Relaxed structures from a DFT study of O on N's site next to interstitial O in Si3N4 (P63/m)

They can include metastable forms and reference structures, such as a clean host or a free molecule. Learned potentials proposed many of the starting structures, and made any amorphous part.

A periodic cell (N95O2Si72, charge -3), relaxed in DD-r2SCAN (24.8% exact exchange):
169
Lattice="0 -13.1054 0 11.3496 -6.5527 0 -3.7832 6.5527 11.5686" pbc="T T T"
N 8.565 -15.333 0.684
Si 5.377 -14.632 0.71
Si 9.915 -14.259 0.702
N 5.212 -12.913 0.698
N 1.335 -11.207 0.709
N 8.946 -11.106 0.708
Si -0.223 -10.452 0.737
Si 7.365 -10.447 0.72
N -0.052 -8.741 0.706
N 4.782 -8.73 0.713
N 7.557 -8.737 0.724
Si 1.554 -8.074 0.722
Si 9.155 -8.083 0.731
Si 6.173 -7.711 0.731
N 8.944 -6.367 0.717
N 5.145 -4.592 0.729
N 1.01 -2.18 0.735
N 3.796 -2.186 0.71
Si 2.41 -1.171 0.726
N 1.459 -6.376 0.783
Si 3.548 -3.899 0.768
N 9.69 -13.326 2.093
Si 3.949 -9.26 2.14
N 2.302 -8.843 2.059
N 10.338 -17.566 2.166
Si 7.815 -15.758 2.185
N 6.222 -15.058 2.16
N 2.402 -13.328 2.16
Si 5.183 -11.977 2.154
Si 2.202 -11.605 2.159
Si 9.783 -11.614 2.162
N 3.806 -10.976 2.155
N 6.565 -10.947 2.16
N 9.989 -8.524 2.176
N 6.153 -6.758 2.168
Si 8.918 -5.417 2.168
Si 5.974 -5.035 2.177
N 0.013 -4.433 2.218
N 7.561 -4.371 2.162
N 2.761 -4.292 2.21
Si 0.224 -2.753 2.193
Si 1.515 -5.567 2.619
O 0.451 -6.852 3.19
O 2.699 -6.715 3.18
Si 1.646 -8.028 3.486
Si -1.129 -7.662 3.544
N 8.655 -15.282 3.604
Si 5.399 -14.606 3.612
N 5.225 -12.892 3.613
N 1.36 -11.271 3.618
N 8.935 -11.127 3.619
Si -0.207 -10.549 3.633
Si 7.365 -10.446 3.61
N 4.779 -8.758 3.585
N 7.544 -8.733 3.611
Si 9.133 -8.063 3.606
Si 6.15 -7.71 3.605
N 8.929 -6.352 3.618
N 5.177 -4.555 3.627
Si 3.59 -3.853 3.629
N 1.005 -2.143 3.633
N 3.819 -2.142 3.625
Si 2.419 -1.15 3.617
N 0.038 -8.924 3.681
Si 1.403 -5.177 4.919
Si 5.161 -11.941 5.049
Si 3.952 -9.205 5.034
N 2.379 -8.552 5.035
Si 7.831 -2.647 5.025
Si 2.202 -11.611 5.064
N 3.779 -10.925 5.057
N 6.549 -10.926 5.059
N 6.141 -6.754 5.052
N -1.409 -6.746 5.055
Si 8.923 -5.422 5.082
Si -1.58 -5.031 5.066
Si 5.989 -5.026 5.063
N 7.574 -4.364 5.072
N 2.832 -4.225 5.127
Si 0.179 -2.593 5.083
N -1.393 -1.89 5.069
N 6.237 -1.942 5.061
N 2.416 -0.215 5.079
N -1.004 2.074 5.096
N -0.066 -4.258 5.19
Si 1.573 -8.008 6.433
N 1.422 -6.283 6.411
N 8.596 -15.281 6.509
N 5.206 -12.877 6.503
N 1.364 -11.159 6.513
N 8.907 -11.155 6.519
Si -0.209 -10.436 6.508
Si 7.347 -10.445 6.509
N -0.002 -8.725 6.518
N 4.782 -8.719 6.483
N 7.546 -8.735 6.507
Si 9.123 -8.052 6.518
Si -1.371 -7.688 6.478
Si 6.171 -7.701 6.493
N 8.92 -6.348 6.545
N 5.182 -4.571 6.525
Si 3.623 -3.838 6.548
N 1.007 -2.108 6.53
Si 5.408 -1.484 6.505
Si 2.43 -1.138 6.526
N 3.827 -2.135 6.57
N 3.77 -10.913 7.947
Si 3.967 -9.2 7.923
N 2.402 -8.482 7.91
N -1.406 -6.757 7.949
N 6.144 -6.759 7.944
Si 1.383 -5.393 7.887
Si 5.147 -11.944 7.952
N 6.538 -10.93 7.959
Si -1.585 -5.041 7.95
Si 5.995 -5.039 7.963
N -0.002 -4.36 7.971
N 2.779 -4.363 7.961
N 7.572 -4.366 7.976
Si 0.199 -2.653 7.953
Si 7.792 -2.662 7.952
N -1.386 -1.96 7.952
N 6.223 -1.941 7.958
N 2.393 -0.195 7.976
Si -2.406 1.15 7.993
Si 2.189 1.516 7.96
N -1.011 2.165 7.966
Si 7.348 -10.446 9.405
N 0.001 -8.737 9.393
N 4.779 -8.731 9.375
N 7.55 -8.737 9.388
Si 1.579 -8.055 9.365
Si -1.373 -7.706 9.391
Si 6.17 -7.708 9.387
N 1.407 -6.337 9.361
N -2.428 -4.606 9.398
N 5.159 -4.58 9.401
Si 3.577 -3.891 9.408
N 1.004 -2.161 9.403
N 3.787 -2.182 9.417
Si -2.214 -1.505 9.405
Si 5.375 -1.512 9.401
Si 2.405 -1.152 9.411
N -2.378 0.209 9.436
N 5.18 0.203 9.392
N 1.358 1.958 9.407
Si -0.222 2.662 9.422
N -2.764 4.379 9.406
Si 5.148 -11.968 10.847
N 6.541 -10.953 10.844
N 3.767 -10.946 10.824
Si 3.976 -9.24 10.823
N 2.409 -8.521 10.814
N -1.397 -6.774 10.841
N 6.119 -6.761 10.818
Si 1.371 -5.409 10.822
Si -1.598 -5.06 10.846
N -0.01 -4.382 10.843
N 2.766 -4.389 10.843
Si 0.182 -2.668 10.842
N -1.399 -2.001 10.822
N 6.207 -1.962 10.844
Si 5.992 -5.04 10.852
N 7.576 -4.387 10.858
Si 7.786 -2.684 10.86
N 2.364 -0.213 10.854
Si 2.18 1.503 10.856
N -1.017 2.175 10.866
Si -2.391 1.115 10.953

A periodic cell (N95O2Si72, net moment 1 μB), relaxed in r2SCAN:
169
Lattice="0 -13.173 0 11.4081 -6.5865 0 -3.8027 6.5865 11.6245" pbc="T T T"
N 8.634 -15.373 0.725
Si 5.391 -14.701 0.729
Si 10.049 -14.37 0.72
N 5.166 -12.974 0.717
N 1.383 -11.214 0.726
N 8.922 -11.203 0.721
Si -0.199 -10.515 0.728
Si 7.365 -10.443 0.678
N 0.022 -8.801 0.725
N 4.828 -8.766 0.726
N 7.601 -8.75 0.721
Si 1.6 -8.097 0.73
Si 9.209 -8.108 0.731
Si 6.213 -7.72 0.725
N 1.395 -6.37 0.735
N 9.026 -6.383 0.73
N 5.187 -4.615 0.719
Si 3.603 -3.917 0.723
N 1.014 -2.166 0.723
N 3.797 -2.2 0.718
Si 2.423 -1.155 0.721
N 10.399 -17.591 2.18
Si 7.81 -15.85 2.18
N 6.187 -15.224 2.179
N 2.396 -13.384 2.178
N 10.058 -13.429 2.181
O 7.526 -12.956 2.18
Si 8.935 -12.139 2.18
Si 5.185 -12.045 2.179
Si 2.222 -11.661 2.177
N 3.813 -10.98 2.179
N 6.558 -10.922 2.18
Si 4.017 -9.265 2.18
N 10.044 -8.58 2.18
N 2.44 -8.546 2.18
N 6.184 -6.781 2.181
Si 1.404 -5.417 2.179
Si 8.994 -5.432 2.181
Si 6.017 -5.052 2.182
N 2.83 -4.438 2.18
N 7.614 -4.397 2.182
O 0.177 -4.32 2.179
Si 0.227 -2.673 2.179
N 8.634 -15.373 3.636
Si 5.391 -14.701 3.63
Si 10.049 -14.369 3.642
N 5.167 -12.974 3.641
N 1.382 -11.214 3.629
N 8.921 -11.203 3.639
Si -0.2 -10.515 3.632
N 0.022 -8.801 3.636
N 4.828 -8.766 3.634
N 7.601 -8.749 3.641
Si 1.6 -8.097 3.63
Si 9.209 -8.107 3.63
Si 6.213 -7.719 3.637
N 1.395 -6.371 3.623
N 9.026 -6.383 3.632
N 5.188 -4.616 3.645
Si 3.604 -3.917 3.636
N 1.014 -2.167 3.636
N 3.797 -2.201 3.639
Si 2.423 -1.156 3.634
Si 7.365 -10.443 3.683
Si -1.6 -5.072 5.048
Si 5.161 -12.021 5.088
Si 2.205 -11.657 5.087
N 3.79 -10.973 5.09
N 6.545 -10.972 5.103
Si 4.012 -9.259 5.09
N 2.434 -8.541 5.084
N -1.406 -6.801 5.073
N 6.189 -6.788 5.096
Si 1.374 -5.427 5.079
Si 8.99 -5.435 5.087
Si 6.016 -5.064 5.098
N -0.009 -4.389 5.052
N 2.783 -4.416 5.084
N 7.609 -4.396 5.095
Si 0.205 -2.674 5.083
Si 7.815 -2.679 5.087
N -1.381 -1.975 5.088
N 6.231 -1.97 5.085
N 2.389 -0.207 5.089
N -1.013 2.169 5.085
N 8.622 -15.351 6.54
N 5.206 -12.969 6.541
N 1.372 -11.202 6.539
N 8.976 -11.21 6.519
Si -0.212 -10.498 6.54
Si 7.39 -10.502 6.546
N -0.002 -8.781 6.536
N 4.818 -8.759 6.543
N 7.601 -8.784 6.543
Si 1.589 -8.101 6.537
Si 9.192 -8.107 6.541
Si -1.386 -7.74 6.535
Si 6.22 -7.741 6.547
N 1.398 -6.377 6.533
N 9.012 -6.382 6.541
Si 3.591 -3.914 6.537
N 1.014 -2.179 6.537
N 3.8 -2.198 6.539
Si 5.392 -1.521 6.537
Si 2.418 -1.158 6.538
N 5.178 -4.614 6.55
Si 5.181 -12.019 7.995
N 3.8 -10.977 7.993
N 6.585 -11 7.998
Si 4.01 -9.26 7.994
N 2.425 -8.552 7.99
N -1.415 -6.793 7.987
N 6.194 -6.792 7.999
Si 1.375 -5.431 7.987
Si -1.598 -5.068 7.978
Si 6.008 -5.067 8.008
N -0.006 -4.39 7.981
N 2.781 -4.416 7.987
N 7.601 -4.391 8.003
Si 0.205 -2.674 7.99
Si 7.812 -2.675 7.993
N -1.38 -1.968 7.994
N 6.227 -1.971 7.992
N 2.39 -0.206 7.99
Si -2.426 1.156 7.994
Si 2.209 1.52 7.99
N -1.022 2.175 7.992
Si 7.395 -10.498 9.447
N -0.003 -8.783 9.442
N 4.82 -8.763 9.447
Si 1.589 -8.106 9.445
Si -1.385 -7.743 9.441
N 1.401 -6.381 9.441
N -2.43 -4.615 9.436
Si 3.587 -3.917 9.438
N 1.014 -2.174 9.441
N 3.799 -2.199 9.443
Si -2.214 -1.515 9.448
Si 5.39 -1.522 9.444
Si 2.418 -1.156 9.441
N -2.402 0.21 9.45
N 5.209 0.202 9.447
N 1.374 1.974 9.442
Si -0.214 2.674 9.445
N -2.788 4.408 9.446
N 7.603 -8.781 9.45
Si 6.22 -7.74 9.452
N 5.173 -4.625 9.466
Si 5.188 -12.022 10.9
N 3.806 -10.982 10.894
N 6.593 -11.004 10.9
Si 4.012 -9.265 10.899
N 2.428 -8.556 10.898
N -1.414 -6.793 10.891
N 6.2 -6.801 10.914
Si 1.358 -5.435 10.895
Si -1.597 -5.071 10.89
Si 6.006 -5.072 10.938
N -0.013 -4.386 10.891
N 2.742 -4.386 10.881
N 7.596 -4.389 10.932
Si 0.209 -2.673 10.895
Si 7.811 -2.674 10.9
N -1.369 -1.954 10.9
N 6.224 -1.976 10.897
N 2.386 -0.202 10.891
Si -2.429 1.16 10.904
Si 2.213 1.523 10.892
N -1.02 2.172 10.899

A periodic cell (N95O2Si72, charge -1), relaxed in r2SCAN:
169
Lattice="0 -13.173 0 11.4081 -6.5865 0 -3.8027 6.5865 11.6245" pbc="T T T"
N 8.626 -15.333 0.706
Si 5.398 -14.692 0.724
Si 10.03 -14.326 0.705
N 5.22 -12.965 0.725
N 1.375 -11.222 0.733
N 8.961 -11.199 0.725
Si -0.205 -10.509 0.727
Si 7.378 -10.48 0.739
N -0.009 -8.793 0.71
N 4.802 -8.77 0.745
Si 1.576 -8.109 0.723
Si 9.181 -8.103 0.734
N 1.375 -6.39 0.716
N 9.009 -6.379 0.724
N 5.196 -4.532 0.715
Si 3.58 -3.893 0.733
N 1.009 -2.169 0.726
N 3.801 -2.181 0.709
Si 2.417 -1.157 0.733
N 7.581 -8.759 0.778
Si 6.187 -7.716 0.795
N 2.739 -4.405 2.141
N 7.676 -4.363 2.143
N 10.415 -17.604 2.184
Si 7.834 -15.816 2.172
N 6.247 -15.131 2.166
N 2.401 -13.413 2.197
N 9.997 -13.387 2.16
Si 5.187 -12.044 2.195
Si 2.208 -11.695 2.189
Si 9.805 -11.666 2.174
N 3.797 -11.009 2.184
N 6.576 -10.987 2.194
Si 3.975 -9.297 2.18
N 2.396 -8.574 2.171
N 10.028 -8.55 2.177
N 6.086 -6.705 2.186
Si 1.349 -5.435 2.173
Si 9.01 -5.441 2.182
Si 6.08 -4.968 2.151
N -0.025 -4.385 2.164
Si 0.205 -2.674 2.183
N 8.635 -15.329 3.631
Si 5.35 -14.789 3.633
Si 10.046 -14.321 3.629
N 5.203 -13.017 3.633
N 8.968 -11.265 3.632
N 1.38 -11.226 3.634
Si -0.192 -10.505 3.632
Si 7.408 -10.512 3.633
O 7.755 -8.909 3.635
N 0.002 -8.792 3.63
N 4.757 -8.773 3.631
Si 1.586 -8.082 3.632
Si 9.197 -8.123 3.634
Si 5.17 -7.095 3.632
N 1.249 -6.376 3.633
N 9.001 -6.402 3.632
O 3.827 -6.225 3.634
N 5.402 -4.376 3.632
Si 3.649 -4.281 3.633
N 3.791 -2.33 3.635
N 0.995 -2.178 3.637
Si 2.464 -1.249 3.638
Si 5.187 -12.044 5.072
Si 2.209 -11.696 5.081
N 3.797 -11.009 5.081
N 6.577 -10.988 5.073
Si 3.976 -9.298 5.082
N 2.397 -8.573 5.091
N -1.412 -6.8 5.098
N 6.087 -6.705 5.077
Si 1.349 -5.435 5.094
Si 9.009 -5.441 5.083
Si -1.603 -5.079 5.091
Si 6.08 -4.968 5.113
N -0.025 -4.384 5.107
N 2.738 -4.404 5.126
N 7.676 -4.363 5.12
Si 0.205 -2.674 5.091
Si 7.834 -2.643 5.091
N -1.38 -1.963 5.093
N 6.246 -1.958 5.101
N 2.402 -0.241 5.08
N -0.993 2.155 5.08
N 5.221 -12.965 6.542
N 1.376 -11.223 6.536
N 8.962 -11.198 6.541
Si -0.205 -10.51 6.537
Si 7.378 -10.481 6.527
N -0.008 -8.794 6.548
N 4.804 -8.771 6.516
N 7.581 -8.76 6.491
Si 1.577 -8.108 6.54
Si 9.181 -8.103 6.535
Si -1.378 -7.741 6.55
Si 6.187 -7.716 6.468
N 9.008 -6.38 6.54
N 5.195 -4.533 6.548
Si 3.579 -3.892 6.534
Si 5.397 -1.52 6.543
Si 2.417 -1.156 6.548
N 8.625 -15.333 6.556
N 1.375 -6.389 6.551
N 1.008 -2.168 6.55
N 3.8 -2.181 6.563
Si 5.181 -12.012 7.988
N 3.798 -10.974 7.987
N 6.578 -10.983 7.988
Si 4.008 -9.256 7.979
N 2.421 -8.554 7.99
N -1.412 -6.785 8
N 6.175 -6.784 7.957
Si 1.375 -5.426 7.994
Si -1.602 -5.06 7.993
Si 6.002 -5.055 7.987
N -0.009 -4.385 8
N 2.779 -4.406 7.997
N 7.6 -4.386 8.002
Si 0.2 -2.668 7.997
Si 7.81 -2.668 8
N -1.392 -1.972 7.99
N 6.23 -1.959 8.004
N 2.389 -0.205 8.007
Si -2.429 1.16 7.991
Si 2.21 1.517 7.993
N -1.02 2.172 7.989
Si 7.387 -10.491 9.442
N -0.005 -8.779 9.441
N 4.817 -8.757 9.43
N 7.595 -8.774 9.428
Si 1.587 -8.099 9.443
Si 6.214 -7.729 9.415
N 1.405 -6.373 9.449
N -2.436 -4.612 9.449
N 5.168 -4.611 9.446
Si 3.584 -3.904 9.449
Si -2.22 -1.515 9.443
N -2.401 0.209 9.442
N 5.207 0.213 9.444
N 1.371 1.974 9.441
Si -0.215 2.676 9.444
Si -1.386 -7.738 9.45
N 1.006 -2.166 9.453
N 3.794 -2.187 9.467
Si 5.386 -1.513 9.45
Si 2.411 -1.145 9.471
N -2.79 4.416 9.453
Si 5.177 -12.012 10.897
N 3.799 -10.971 10.885
N 6.585 -10.998 10.897
Si 4.01 -9.253 10.886
N 2.43 -8.544 10.888
N -1.414 -6.79 10.901
N 6.193 -6.786 10.877
Si 1.378 -5.425 10.904
Si -1.595 -5.068 10.9
Si 6.003 -5.061 10.897
N -0.006 -4.387 10.901
N 2.774 -4.393 10.905
N 7.597 -4.386 10.897
Si 0.203 -2.669 10.907
Si 7.805 -2.67 10.904
N -1.386 -1.97 10.895
N 6.215 -1.971 10.905
N 2.372 -0.199 10.929
Si -2.429 1.158 10.898
Si 2.201 1.531 10.902
N -1.021 2.174 10.895

A periodic cell (N95O2Si72, charge -3), relaxed in r2SCAN:
169
Lattice="0 -13.173 0 11.4081 -6.5865 0 -3.8027 6.5865 11.6245" pbc="T T T"
N 8.61 -15.411 0.688
Si 5.405 -14.706 0.714
Si 9.966 -14.331 0.705
N 5.239 -12.979 0.702
N 1.34 -11.265 0.713
N 8.991 -11.164 0.711
Si -0.224 -10.506 0.74
Si 7.403 -10.501 0.723
N -0.052 -8.786 0.709
N 4.806 -8.774 0.717
N 7.596 -8.782 0.727
Si 1.562 -8.115 0.725
Si 9.202 -8.124 0.734
Si 6.205 -7.751 0.734
N 8.99 -6.4 0.72
N 5.172 -4.616 0.732
N 1.015 -2.189 0.738
N 3.816 -2.196 0.712
Si 2.422 -1.176 0.73
N 1.467 -6.408 0.788
Si 3.568 -3.918 0.77
N 9.74 -13.394 2.104
N 2.313 -8.888 2.07
N 10.391 -17.659 2.176
Si 7.854 -15.84 2.195
N 6.255 -15.135 2.17
N 2.414 -13.395 2.17
Si 5.21 -12.038 2.164
Si 2.213 -11.665 2.17
Si 9.834 -11.672 2.172
N 3.825 -11.031 2.166
N 6.598 -11.004 2.17
Si 3.969 -9.307 2.15
N 10.04 -8.566 2.186
N 6.183 -6.792 2.178
Si 8.964 -5.445 2.178
Si 6.005 -5.061 2.187
N 0.013 -4.453 2.227
N 7.6 -4.394 2.172
N 2.777 -4.313 2.22
Si 0.224 -2.765 2.203
Si 1.524 -5.589 2.633
O 0.451 -6.882 3.216
O 2.717 -6.747 3.2
Si 1.655 -8.069 3.506
N 8.699 -15.361 3.622
Si 5.428 -14.68 3.63
N 5.253 -12.959 3.63
N 1.366 -11.328 3.636
N 8.98 -11.186 3.636
Si 7.403 -10.5 3.628
N 4.804 -8.803 3.603
N 7.583 -8.778 3.628
Si 9.18 -8.105 3.623
Si 6.182 -7.75 3.622
Si -1.139 -7.703 3.563
N 8.975 -6.385 3.636
N 5.204 -4.579 3.644
Si 3.611 -3.872 3.646
N 3.839 -2.152 3.643
Si 2.431 -1.155 3.635
Si -0.208 -10.603 3.651
N 0.037 -8.97 3.697
N 1.01 -2.152 3.65
Si 1.413 -5.206 4.938
Si 5.188 -12.003 5.074
Si 2.213 -11.67 5.089
N 3.799 -10.982 5.082
N 6.583 -10.983 5.083
Si 3.973 -9.253 5.059
N 2.392 -8.599 5.06
N -1.422 -6.781 5.081
N 6.171 -6.789 5.077
Si 8.969 -5.45 5.106
Si -1.589 -5.058 5.09
Si 6.02 -5.052 5.087
N 7.613 -4.387 5.097
Si 7.871 -2.662 5.05
Si 0.18 -2.609 5.107
N 6.269 -1.951 5.086
N -1.399 -1.901 5.093
N 2.428 -0.216 5.104
N -1.01 2.084 5.12
N -0.065 -4.282 5.213
N 2.848 -4.248 5.15
N 1.431 -6.317 6.441
N 8.64 -15.36 6.541
N 5.234 -12.944 6.534
N 1.37 -11.217 6.545
Si -0.211 -10.49 6.54
Si 7.385 -10.499 6.54
N -0.003 -8.77 6.549
N 4.807 -8.764 6.515
N 7.585 -8.781 6.538
Si 9.17 -8.094 6.549
Si 1.582 -8.05 6.465
Si -1.38 -7.728 6.511
Si 6.202 -7.74 6.525
Si 5.435 -1.491 6.536
N 8.953 -11.212 6.551
N 8.966 -6.381 6.576
N 5.208 -4.595 6.556
Si 3.641 -3.858 6.579
N 1.013 -2.119 6.561
N 3.847 -2.146 6.601
Si 2.443 -1.144 6.558
N 2.415 -8.526 7.949
Si 1.391 -5.422 7.924
Si 5.174 -12.006 7.991
N 3.789 -10.969 7.985
N 6.572 -10.987 7.997
Si 3.987 -9.248 7.962
N -1.414 -6.791 7.988
N 6.175 -6.794 7.983
Si -1.594 -5.067 7.989
Si 6.025 -5.065 8.001
N -0.001 -4.384 8.009
N 2.793 -4.386 7.998
N 7.611 -4.389 8.014
Si 0.2 -2.667 7.991
Si 7.833 -2.676 7.991
N -1.392 -1.97 7.991
N 6.256 -1.951 7.996
N 2.405 -0.196 8.014
Si -2.419 1.156 8.031
Si 2.2 1.524 7.999
N -1.016 2.175 8.004
N 0.001 -8.782 9.438
N 4.804 -8.776 9.421
N 7.589 -8.782 9.434
Si 1.588 -8.097 9.411
Si -1.38 -7.746 9.437
Si 6.202 -7.747 9.433
N 1.416 -6.371 9.406
N -2.442 -4.63 9.443
N 5.185 -4.604 9.446
N 1.009 -2.172 9.447
Si -2.225 -1.513 9.45
Si 5.403 -1.52 9.446
N 5.207 0.204 9.437
Si 7.386 -10.5 9.451
Si 3.595 -3.911 9.453
N 3.806 -2.193 9.462
Si 2.417 -1.158 9.456
N -2.39 0.209 9.481
N 1.364 1.968 9.453
Si -0.224 2.675 9.468
N -2.778 4.402 9.452
Si 5.175 -12.03 10.899
N 3.787 -11.002 10.877
N 6.575 -11.011 10.896
Si 3.997 -9.287 10.876
N 2.423 -8.564 10.867
N -1.404 -6.808 10.894
N 6.15 -6.795 10.87
Si 1.378 -5.437 10.874
Si -1.606 -5.085 10.898
Si 6.022 -5.066 10.905
N -0.01 -4.405 10.895
N 2.78 -4.412 10.895
N 7.615 -4.409 10.911
Si 0.183 -2.682 10.894
Si 7.827 -2.698 10.913
N -1.405 -2.011 10.874
N 6.24 -1.972 10.897
N 2.375 -0.214 10.906
Si 2.192 1.511 10.908
N -1.022 2.185 10.919
Si -2.403 1.119 11.006
